Relaxed structures from a DFT study of these cases:
- an O vacancy with added 2 H near the interface of orthorhombic Hf0.5Zr0.5O2(100) on amorphous SiO2
- an O vacancy near the interface of orthorhombic Hf0.5Zr0.5O2(100) on amorphous SiO2

They can include metastable forms and reference structures, such as a clean host or a free molecule. Learned potentials proposed many of the starting structures, and made any amorphous part.

A periodic cell (H2Hf25O173Si37Zr25, charge +4), relaxed in r2SCAN:
262
Lattice="11.3069 0 0 0.0483 11.343 0 0 0 25.8547" pbc="T T T"
O 11.157 10.272 0.028
O 6.706 1.05 0.181
O 2.844 5.988 0.157
O 4.934 7.624 0.182
O 7.242 8.826 0.235
O 9.277 1.881 0.325
O 0.302 6.757 0.311
O 4.831 4.072 0.423
O 2.419 10.884 0.355
Zr 2.41 1.816 0.925
Zr 9.093 4.103 0.918
Hf 1.058 4.944 0.883
Hf 3.516 9.219 0.92
Zr 11.255 8.593 1.154
Zr 4.621 5.823 1.252
Zr 6.797 10.662 1.257
Hf 10.449 0.589 1.42
Hf 5.897 2.751 1.359
Hf 8.204 7.384 1.36
O 4.227 1.583 1.809
O 10.895 3.695 1.845
O 6.575 6.168 1.846
O 8.77 10.725 1.755
O 1.829 8.457 1.867
O 7.671 3.314 2.442
O 5.283 10.117 2.422
O 0.904 1.075 2.476
O 2.013 3.393 2.472
O 9.872 7.919 2.529
O 8.887 5.588 2.577
O 4.149 7.922 2.604
O 3.22 5.588 2.669
O 11.014 10.216 2.707
O 6.483 1.012 2.77
O 0.692 6.141 2.944
O 5.27 3.994 3.038
O 7.442 8.684 2.952
O 9.773 1.608 3.13
O 2.978 10.76 3.14
Zr 4.571 0.52 3.615
Zr 0.243 2.828 3.594
Zr 7.039 5.093 3.604
Zr 2.398 7.339 3.556
Zr 9.229 9.69 3.683
Hf 5.594 8.627 3.915
Hf 7.937 1.806 4.004
Hf 3.4 4.066 3.994
Hf 10.288 6.298 3.97
Hf 1.214 10.878 3.999
O 3.474 1.982 4.539
O 5.807 6.555 4.457
O 1.217 8.778 4.531
O 10.347 4.232 4.572
O 8.096 11.102 4.587
O 9.551 8.073 5.007
O 0.485 1.276 5.08
O 7.287 3.542 5.074
O 2.72 5.811 5.112
O 5.042 10.361 5.089
O 8.434 5.81 5.181
O 3.894 8.114 5.233
O 1.643 3.551 5.298
O 10.678 10.367 5.34
O 6.16 1.296 5.378
O 4.665 4.248 5.726
O 6.926 8.841 5.664
O 9.164 2.006 5.8
O 0.144 6.514 5.752
O 2.416 11.074 5.815
Zr 9.085 4.07 6.247
Zr 4.575 6.345 6.167
Zr 2.287 1.786 6.294
Zr 0.061 8.615 6.26
Zr 6.864 10.897 6.285
Hf 8.07 7.42 6.473
Hf 10.338 0.614 6.64
Hf 1.334 5.129 6.623
Hf 3.653 9.695 6.606
Hf 5.837 2.88 6.651
O 6.383 6.202 7.091
O 1.92 8.602 7.207
O 4.105 1.749 7.307
O 8.655 10.844 7.298
O 10.884 4.142 7.351
O 9.797 7.972 7.548
O 0.793 1.135 7.668
O 7.585 3.443 7.731
O 3.131 5.642 7.664
O 8.698 5.671 7.772
O 4.326 7.992 7.812
O 5.408 10.253 7.772
O 6.519 1.158 8.027
O 1.941 3.414 8.038
O 11.005 10.173 7.967
O 7.475 8.5 8.282
O 9.79 1.877 8.441
O 0.758 6.437 8.382
O 5.216 3.953 8.467
O 3.071 10.818 8.491
Zr 2.597 7.328 8.728
Zr 6.863 5.24 8.868
Zr 4.744 0.65 8.995
Zr 0.154 2.959 9.034
Hf 10.121 6.397 8.954
Zr 9.142 9.661 8.969
Hf 1.18 10.916 9.13
Hf 7.938 1.981 9.314
Hf 5.726 8.735 9.252
Hf 3.419 4.006 9.394
O 5.614 6.689 9.654
O 1.44 8.815 9.887
O 8.428 0.051 10.083
O 3.596 1.948 10.146
O 10.692 4.713 10.126
O 9.801 8.025 10.121
O 0.669 1.253 10.18
O 2.719 5.808 10.251
O 8.414 5.98 10.307
H 2.351 8.934 10.268
O 7.332 3.724 10.414
O 5.087 10.445 10.525
H 0.704 7.216 10.563
O 3.782 8.274 10.618
O 10.817 10.364 10.565
O 6.279 1.447 10.662
O 7.311 9.146 10.694
O 1.7 3.494 10.754
O 9.335 2.378 11.028
O 4.719 4.381 11.081
O 2.138 10.765 11.241
Zr 9.052 4.376 11.504
Zr 4.461 6.432 11.452
O 0.557 7.069 11.509
Zr 2.191 1.558 11.621
Hf 10.029 0.572 11.656
Hf 8.35 7.639 11.672
Zr 6.942 11.044 11.736
Hf 1.213 5.172 11.911
Zr 0.495 9.191 11.918
O 6.43 6.576 12.048
Hf 5.957 3.089 12.078
Hf 3.851 9.791 12.197
O 0.29 1.562 12.641
O 10.832 4.025 12.611
O 8.503 0.052 12.731
O 9.849 8.589 12.657
O 2.984 5.91 12.823
O 8.857 5.987 12.948
O 3.55 0.596 12.982
O 4.682 7.941 13.107
O 6.161 1.352 13.152
O 7.451 4.007 13.164
O 10.965 10.605 13.222
O 1.884 3.253 13.346
O 7.364 8.541 13.281
O 5.44 10.41 13.31
O 2.2 9.265 13.366
Si 0.244 2.909 13.523
O 4.451 3.234 13.477
Si 6.21 7.468 13.453
Si 4.953 0.564 13.887
O 0.842 5.702 13.863
Si 10.143 9.426 14.043
Si 7.871 5.331 14.115
Si 3.187 3.429 14.434
Si 2.321 6.033 14.365
O 6.592 6.292 14.527
O 0.125 8.525 14.538
O 10.939 2.705 14.937
Si 1.691 8.767 14.892
O 3.053 4.851 15.168
O 2.505 7.407 15.157
O 9.093 9.623 15.212
O 8.7 5.032 15.441
O 4.838 0.723 15.482
O 2.855 2.27 15.498
O 0.27 0.326 15.951
O 1.805 9.67 16.21
Si 10.945 1.766 16.265
O 9.541 7.34 16.413
Si 4.102 1.844 16.458
O 4.985 3.212 16.567
O 9.404 1.557 16.662
Si 9.401 5.762 16.739
Si 9.243 8.907 16.701
Si 0.627 10.485 17.024
O 10.774 4.973 17.062
O 7.431 3.121 17.322
O 10.604 9.58 17.293
O 0.472 2.581 17.373
O 7.87 9.126 17.537
Si 5.983 3.639 17.792
O 3.657 1.375 17.927
Si 8.598 2.197 17.918
O 8.576 5.6 18.087
Si 11.033 3.791 18.168
O 6.048 5.213 18.186
O 1.094 11.129 18.421
O 9.659 3.122 18.736
O 7.949 0.998 18.767
Si 7.132 8.912 19.009
O 5.516 2.772 19.064
Si 7.318 5.82 19.05
O 5.511 9.059 19.223
O 0.665 4.297 19.342
Si 4.246 1.833 19.399
O 7.36 7.377 19.418
O 1.266 6.874 19.675
O 10.155 11.329 19.771
Si 0.384 10.9 19.883
Si 8.521 0.086 19.978
O 7.869 9.974 19.979
O 0.489 9.323 20.114
O 4.737 0.513 20.155
O 3.269 2.626 20.43
O 7.469 4.991 20.417
Si 1.162 5.411 20.369
O 3.065 8.722 20.358
Si 1.539 8.205 20.567
Si 4.67 8.759 20.605
O 2.63 5.083 20.928
O 1.029 0.387 21.074
O 5.081 4.311 21.231
O 8.216 0.854 21.345
O 5.147 7.386 21.331
Si 3.561 3.889 21.444
O 0.162 5.49 21.646
Si 4.716 0.118 21.731
Si 6.593 4.553 21.702
O 5.027 9.88 21.723
O 1.123 7.884 22.108
O 7.241 3.196 22.269
O 3.294 0.427 22.39
Si 7.323 1.6 22.432
Si 1.706 0.619 22.514
O 5.848 0.95 22.525
O 6.509 5.724 22.827
Si 0.442 6.58 22.809
Si 5.459 6.96 22.861
O 3.361 3.665 23.047
O 1.387 2.091 23.127
O 4.085 6.611 23.644
O 1.223 10.902 23.646
O 10.389 6.758 23.662
O 6.165 8.172 23.712
O 8.122 1.359 23.828
O 1.576 6.121 23.865
Si 2.486 2.817 24.105
Si 2.805 6.869 24.613
O 3.289 1.712 24.969
O 2.627 8.411 25.11
Si 10.161 6.43 25.237
Si 5.879 8.649 25.201
Si 1.114 11.091 25.227
Si 7.908 1.883 25.3
O 1.843 3.55 25.476
O 10.654 4.77 25.5
O 5.191 10.069 25.61
O 7.404 3.385 25.659
O 0.574 1.21 25.788
O 8.616 5.886 25.805
O 9.654 7.978 25.83

A periodic cell (H2Hf25O173Si37Zr25, charge +3, net moment 1 μB), relaxed in r2SCAN:
262
Lattice="11.3069 0 0 0.0483 11.343 0 0 0 25.8547" pbc="T T T"
O 11.173 10.277 0.033
O 2.856 6.006 0.145
O 6.721 1.062 0.161
O 4.928 7.653 0.211
O 9.295 1.869 0.287
O 0.322 6.764 0.308
O 7.249 8.829 0.262
O 4.855 4.09 0.415
O 2.437 10.914 0.371
Zr 2.432 1.832 0.93
Zr 9.11 4.104 0.923
Hf 1.08 4.957 0.903
Hf 3.54 9.276 1.016
Zr 11.287 8.598 1.162
Zr 4.635 5.837 1.254
Zr 6.825 10.687 1.259
Hf 10.466 0.6 1.423
Hf 5.915 2.762 1.354
Hf 8.226 7.386 1.387
O 4.255 1.577 1.791
O 10.915 3.679 1.823
O 8.793 10.72 1.752
O 6.583 6.181 1.853
O 1.852 8.438 1.883
O 7.695 3.313 2.432
O 2.037 3.402 2.447
O 5.336 10.087 2.428
O 0.937 1.08 2.464
O 9.914 7.918 2.549
O 8.896 5.598 2.583
O 3.235 5.582 2.661
O 4.166 7.921 2.651
O 11.044 10.222 2.685
O 6.498 1.017 2.75
O 0.712 6.115 2.94
O 5.3 3.992 3.03
O 7.489 8.643 2.991
O 9.791 1.605 3.119
O 3.017 10.72 3.055
Zr 4.605 0.501 3.606
Zr 0.271 2.842 3.592
Zr 7.057 5.103 3.625
Zr 2.422 7.32 3.587
Zr 9.265 9.69 3.693
Hf 5.645 8.586 3.95
Hf 7.957 1.81 4.003
Hf 3.434 4.066 3.996
Hf 10.31 6.293 3.986
Hf 1.259 10.876 3.969
O 3.501 1.97 4.489
O 10.34 4.231 4.524
O 5.821 6.523 4.479
O 1.249 8.783 4.512
O 8.095 11.092 4.547
O 0.518 1.273 5.043
O 7.308 3.549 5.072
O 2.762 5.803 5.12
O 9.579 8.083 5.056
O 5.07 10.334 5.068
O 1.68 3.546 5.238
O 8.469 5.825 5.224
O 6.177 1.292 5.346
O 3.942 8.08 5.273
O 10.705 10.377 5.274
O 4.688 4.239 5.732
O 0.181 6.51 5.729
O 6.961 8.806 5.707
O 9.172 2.01 5.777
O 2.468 11.063 5.752
Zr 4.591 6.331 6.248
Zr 0.079 8.621 6.239
Zr 2.319 1.788 6.267
Zr 9.125 4.08 6.269
Zr 6.865 10.885 6.269
Hf 10.378 0.624 6.583
Hf 5.884 2.878 6.644
Hf 1.372 5.122 6.622
Hf 8.142 7.417 6.564
Hf 3.668 9.67 6.61
O 6.448 6.226 7.123
O 10.958 3.968 7.192
O 1.929 8.565 7.158
O 8.682 10.839 7.203
O 4.148 1.743 7.251
O 0.823 1.124 7.612
O 7.642 3.441 7.739
O 3.152 5.641 7.689
O 9.89 7.964 7.659
O 5.431 10.233 7.742
O 11.045 10.203 7.833
O 2.005 3.374 7.943
O 8.821 5.687 7.863
O 4.289 7.976 7.882
O 6.546 1.159 7.994
O 5.275 3.967 8.437
O 0.762 6.272 8.35
O 7.524 8.54 8.366
O 3.085 10.819 8.409
O 9.778 1.758 8.461
Zr 2.492 7.415 8.835
Zr 0.175 2.888 8.93
Zr 6.974 5.234 8.885
Zr 9.219 9.745 8.869
Zr 4.758 0.639 8.954
Hf 1.219 10.844 9.099
Hf 10.231 6.457 9.18
Hf 7.938 1.943 9.335
Hf 3.455 4.029 9.28
Hf 5.72 8.7 9.274
O 5.696 6.632 9.699
O 1.251 8.785 9.709
O 10.425 4.433 9.919
O 3.569 1.961 10.037
O 8.302 11.292 10.023
O 0.664 1.21 10.125
O 2.743 5.783 10.235
O 9.663 8.18 10.27
O 7.319 3.717 10.428
O 8.44 6.004 10.415
O 4.997 10.432 10.439
O 10.717 10.416 10.368
O 6.213 1.44 10.638
O 1.624 3.515 10.611
O 3.841 8.173 10.568
O 7.027 9.001 10.943
O 4.667 4.311 11.063
O 0.152 6.667 11.077
O 9.198 2.249 11.166
O 2.211 10.8 11.157
Zr 4.497 6.368 11.427
Zr 0.158 8.793 11.431
Zr 2.195 1.556 11.499
Zr 9.047 4.315 11.518
Hf 10.019 0.471 11.67
Hf 1.24 5.197 11.705
Zr 6.831 10.995 11.71
Hf 8.253 7.593 11.829
Hf 3.654 9.645 12.006
Hf 5.941 3.061 12.085
O 6.413 6.414 12.152
O 0.301 1.518 12.625
O 10.898 4.066 12.568
O 8.531 11.148 12.655
O 2.841 5.973 12.78
O 9.915 8.232 12.868
O 3.441 0.864 13.013
O 8.808 5.855 13.027
O 11.047 10.361 12.975
O 6.094 1.295 13.142
O 4.616 7.774 13.146
O 7.453 3.859 13.229
O 5.226 10.387 13.169
O 1.904 3.354 13.28
Si 0.296 2.903 13.431
O 4.523 3.414 13.534
O 7.303 8.341 13.514
Si 6.119 7.291 13.562
Si 4.832 0.525 13.821
O 0.789 5.975 13.899
Si 10.318 9.322 14.016
O 2.577 9.907 14.111
H 2.289 10.835 14.141
Si 7.809 5.196 14.167
Si 2.368 6.198 14.341
Si 3.19 3.521 14.387
H 11.293 6.204 14.378
O 6.48 6.075 14.611
O 0.3 8.636 14.76
O 11.044 2.72 14.878
O 2.967 4.948 15.132
O 9.216 9.627 15.138
O 2.616 7.542 15.161
Si 1.807 8.932 15.233
O 4.742 0.692 15.434
O 2.859 2.38 15.477
O 8.689 5.012 15.5
O 0.373 0.309 15.953
Si 11.059 1.788 16.206
Si 4.097 1.864 16.407
O 9.525 7.362 16.425
O 5.046 3.185 16.538
O 9.511 1.577 16.589
Si 9.193 8.95 16.642
O 1.755 9.595 16.69
Si 9.385 5.78 16.769
O 10.8 5.028 17.031
Si 0.511 10.548 17.177
O 0.558 2.655 17.298
O 7.492 3.082 17.304
O 7.774 9.141 17.422
O 10.448 9.692 17.376
Si 6.04 3.593 17.767
O 3.648 1.416 17.89
Si 8.691 2.173 17.855
Si 11.088 3.825 18.119
O 6.099 5.166 18.164
O 8.631 5.585 18.151
O 0.772 0.049 18.504
O 8.081 0.934 18.668
O 9.737 3.105 18.682
Si 7.056 8.919 18.906
O 5.559 2.736 19.043
Si 7.324 5.818 19.049
O 5.443 9.054 19.169
O 0.683 4.344 19.316
O 7.313 7.392 19.313
Si 4.245 1.851 19.368
O 1.281 6.909 19.671
O 7.77 9.968 19.899
Si 8.43 0.068 19.986
O 0.575 9.387 20.013
Si 0.3 10.96 19.99
O 4.7 0.528 20.142
O 10.051 11.231 20.106
O 3.285 2.668 20.398
Si 1.166 5.447 20.366
O 3.08 8.732 20.421
O 7.472 5.06 20.454
Si 1.543 8.243 20.561
Si 4.686 8.788 20.608
O 2.629 5.111 20.927
O 0.987 0.444 21.138
O 5.082 4.363 21.197
O 7.959 0.907 21.252
O 5.196 7.432 21.338
Si 3.569 3.92 21.43
O 0.166 5.53 21.64
Si 4.689 0.15 21.725
Si 6.575 4.612 21.723
O 5.08 9.926 21.697
O 1.035 7.958 22.079
O 7.207 3.255 22.302
O 3.259 0.395 22.377
Si 7.224 1.658 22.44
Si 1.693 0.646 22.561
O 5.735 1.049 22.564
Si 0.426 6.63 22.807
O 6.482 5.763 22.86
Si 5.458 7.019 22.885
O 3.383 3.683 23.031
O 1.403 2.127 23.151
O 4.072 6.693 23.643
O 10.376 6.769 23.669
O 6.17 8.22 23.739
O 1.216 10.915 23.67
O 8.088 1.373 23.787
O 1.587 6.213 23.842
Si 2.518 2.848 24.116
Si 2.802 6.939 24.64
O 3.32 1.732 24.962
O 2.627 8.467 25.161
Si 5.878 8.675 25.238
Si 7.921 1.89 25.276
Si 10.174 6.436 25.251
Si 1.13 11.1 25.252
O 1.872 3.576 25.476
O 10.673 4.781 25.503
O 7.429 3.394 25.644
O 5.203 10.1 25.636
O 0.591 1.226 25.789
O 8.631 5.889 25.816
O 9.671 7.983 25.85

A periodic cell (H2Hf25O173Si37Zr25, charge +3, net moment 1 μB), relaxed in r2SCAN:
262
Lattice="11.3069 0 0 0.0483 11.343 0 0 0 25.8547" pbc="T T T"
O 11.171 10.276 0.015
O 6.719 1.062 0.149
O 2.851 6.003 0.148
O 4.923 7.649 0.203
O 9.291 1.877 0.292
O 0.313 6.762 0.31
O 7.242 8.825 0.251
O 4.847 4.088 0.415
O 2.432 10.911 0.358
Zr 2.426 1.83 0.92
Zr 9.104 4.108 0.922
Hf 1.072 4.954 0.895
Hf 3.535 9.277 1.009
Zr 11.283 8.601 1.151
Zr 6.821 10.685 1.244
Hf 5.91 2.76 1.35
Zr 4.631 5.837 1.252
Hf 10.463 0.599 1.411
Hf 8.221 7.387 1.381
O 8.789 10.717 1.738
O 4.251 1.571 1.775
O 10.91 3.682 1.819
O 6.578 6.18 1.852
O 1.847 8.436 1.878
O 7.69 3.313 2.43
O 2.033 3.402 2.441
O 5.332 10.082 2.412
O 0.932 1.08 2.452
O 9.912 7.917 2.543
O 8.89 5.599 2.58
O 4.161 7.918 2.644
O 6.494 1.013 2.74
O 3.236 5.58 2.665
O 11.04 10.22 2.673
O 0.709 6.111 2.941
O 5.295 3.984 3.031
O 7.485 8.641 2.984
O 3.012 10.716 3.037
O 9.788 1.602 3.11
Zr 4.6 0.496 3.593
Zr 0.266 2.841 3.584
Zr 7.05 5.1 3.623
Zr 2.417 7.316 3.579
Zr 9.262 9.689 3.683
Hf 5.641 8.58 3.94
Hf 7.952 1.807 3.995
Hf 3.429 4.062 3.994
Hf 10.305 6.292 3.981
Hf 1.256 10.873 3.955
O 3.491 1.965 4.47
O 10.332 4.23 4.518
O 5.812 6.516 4.479
O 1.248 8.781 4.508
O 8.09 11.089 4.535
O 0.513 1.269 5.029
O 5.065 10.328 5.047
O 7.301 3.547 5.07
O 2.754 5.801 5.123
O 9.575 8.082 5.051
O 1.675 3.543 5.237
O 8.46 5.824 5.219
O 6.175 1.291 5.338
O 3.937 8.073 5.268
O 10.702 10.373 5.26
O 4.679 4.235 5.74
O 0.172 6.507 5.73
O 6.957 8.801 5.696
O 2.463 11.058 5.735
O 9.167 2.007 5.769
Zr 4.574 6.329 6.248
Zr 0.079 8.619 6.232
Zr 2.317 1.782 6.256
Zr 9.119 4.077 6.26
Zr 6.856 10.878 6.258
Hf 10.377 0.618 6.566
Hf 5.872 2.867 6.641
Hf 1.367 5.122 6.623
Hf 8.138 7.417 6.556
Hf 3.657 9.662 6.597
O 6.434 6.23 7.127
O 4.145 1.736 7.218
O 10.952 3.965 7.182
O 1.924 8.545 7.157
O 8.679 10.83 7.188
O 0.817 1.127 7.6
O 7.63 3.439 7.738
O 3.144 5.639 7.7
O 9.887 7.962 7.654
O 5.417 10.218 7.703
O 8.811 5.687 7.849
O 11.048 10.202 7.819
O 1.998 3.378 7.944
O 4.278 7.971 7.892
O 6.535 1.148 7.987
O 9.767 1.751 8.441
O 0.758 6.264 8.361
O 7.515 8.537 8.367
O 3.07 10.811 8.382
O 5.263 3.958 8.47
Zr 4.738 0.612 8.94
Zr 0.168 2.881 8.921
Zr 6.962 5.241 8.868
Zr 2.487 7.418 8.853
Zr 9.219 9.74 8.856
Hf 1.212 10.849 9.098
Hf 10.22 6.449 9.169
Hf 7.941 1.925 9.306
Hf 3.432 4.017 9.284
Hf 5.705 8.695 9.276
O 5.669 6.596 9.721
O 1.253 8.8 9.716
O 10.382 4.41 9.885
O 3.537 1.958 9.973
O 8.294 11.286 9.998
O 0.628 1.21 10.114
O 2.747 5.775 10.264
O 9.65 8.17 10.265
O 10.713 10.409 10.348
O 7.288 3.709 10.433
O 8.424 5.995 10.406
O 5.057 10.418 10.36
O 6.202 1.432 10.629
O 1.604 3.524 10.622
O 3.826 8.153 10.593
O 7.025 8.979 10.962
O 0.121 6.638 11.064
O 2.282 10.857 11.145
O 9.168 2.25 11.154
O 4.588 4.234 11.19
Zr 0.128 8.78 11.435
Zr 2.194 1.566 11.489
Zr 9.057 4.311 11.498
Zr 4.484 6.369 11.456
Hf 10.009 0.466 11.647
Hf 1.251 5.218 11.726
Zr 6.805 10.971 11.691
Hf 8.252 7.583 11.834
Hf 5.989 3.029 11.972
Hf 3.558 9.589 12.11
O 6.412 6.392 12.161
O 0.292 1.53 12.611
O 10.892 4.07 12.55
O 8.505 11.149 12.621
O 2.852 5.931 12.86
O 9.905 8.221 12.888
O 11.002 10.372 12.927
O 3.557 1.242 12.966
O 8.817 5.842 13.016
O 5.159 10.498 13.105
O 6.136 1.374 13.179
O 7.422 3.858 13.223
O 4.629 7.757 13.157
O 1.878 3.387 13.321
Si 0.26 2.902 13.428
O 7.302 8.316 13.539
Si 6.122 7.264 13.573
Si 4.825 0.628 13.795
O 4.542 3.635 13.874
O 0.723 6.042 13.862
O 2.631 9.817 13.878
Si 10.33 9.342 14.013
Si 7.827 5.18 14.151
H 11.238 6.456 14.224
Si 2.282 6.239 14.385
Si 3.004 3.559 14.534
H 5.134 3.91 14.6
O 6.471 6.026 14.613
O 0.34 8.688 14.706
O 11.008 2.738 14.876
Si 1.896 9.034 15.066
O 9.235 9.646 15.144
O 2.588 7.557 15.193
O 2.736 4.967 15.261
O 4.727 0.756 15.415
O 8.699 4.996 15.485
O 2.773 2.368 15.566
O 0.281 0.331 15.944
Si 10.982 1.798 16.206
Si 4.06 1.859 16.434
O 9.546 7.357 16.376
O 4.978 3.229 16.547
O 1.852 9.71 16.531
O 9.426 1.624 16.575
Si 9.25 8.948 16.64
Si 9.387 5.787 16.747
O 10.785 5.029 17.05
Si 0.58 10.545 17.11
O 0.484 2.636 17.319
O 7.425 3.126 17.286
O 7.843 9.135 17.45
O 10.543 9.642 17.351
Si 8.62 2.212 17.85
Si 5.989 3.645 17.78
O 3.657 1.4 17.917
Si 11.041 3.824 18.136
O 8.588 5.622 18.108
O 6.056 5.218 18.165
O 0.938 11.323 18.472
O 7.992 0.988 18.674
O 9.665 3.138 18.685
Si 7.092 8.935 18.923
O 5.522 2.783 19.048
Si 7.309 5.845 19.044
O 5.471 9.068 19.17
O 0.643 4.328 19.334
Si 4.242 1.857 19.391
O 7.33 7.41 19.359
O 1.249 6.907 19.667
O 7.799 9.999 19.907
Si 0.323 10.961 19.937
O 10.08 11.315 19.933
Si 8.447 0.108 19.955
O 0.524 9.381 20.06
O 4.742 0.547 20.152
O 3.267 2.66 20.412
O 7.452 5.043 20.424
Si 1.141 5.445 20.363
O 3.066 8.733 20.367
Si 1.53 8.242 20.553
Si 4.672 8.786 20.585
O 2.612 5.109 20.91
O 0.979 0.441 21.115
O 5.062 4.365 21.197
O 8.042 0.914 21.267
O 5.166 7.426 21.324
Si 3.549 3.924 21.432
O 0.155 5.527 21.648
Si 4.699 0.144 21.729
Si 6.563 4.606 21.705
O 5.046 9.914 21.69
O 1.072 7.939 22.084
O 7.191 3.246 22.28
O 3.265 0.424 22.359
Si 7.253 1.65 22.432
Si 1.69 0.649 22.536
O 5.779 1.004 22.565
O 6.48 5.766 22.835
Si 0.432 6.626 22.811
Si 5.445 7.016 22.869
O 3.364 3.694 23.031
O 1.391 2.127 23.133
O 4.067 6.681 23.639
O 10.38 6.78 23.668
O 6.157 8.215 23.725
O 1.224 10.918 23.651
O 8.112 1.392 23.787
O 1.581 6.195 23.853
Si 2.5 2.846 24.107
Si 2.799 6.932 24.639
O 3.306 1.731 24.948
Si 10.168 6.438 25.247
O 2.622 8.461 25.155
Si 5.87 8.67 25.226
Si 1.128 11.1 25.234
Si 7.921 1.897 25.276
O 1.859 3.573 25.469
O 10.664 4.781 25.495
O 7.422 3.398 25.643
O 5.197 10.096 25.623
O 0.586 1.224 25.775
O 8.625 5.892 25.81
O 9.665 7.986 25.845
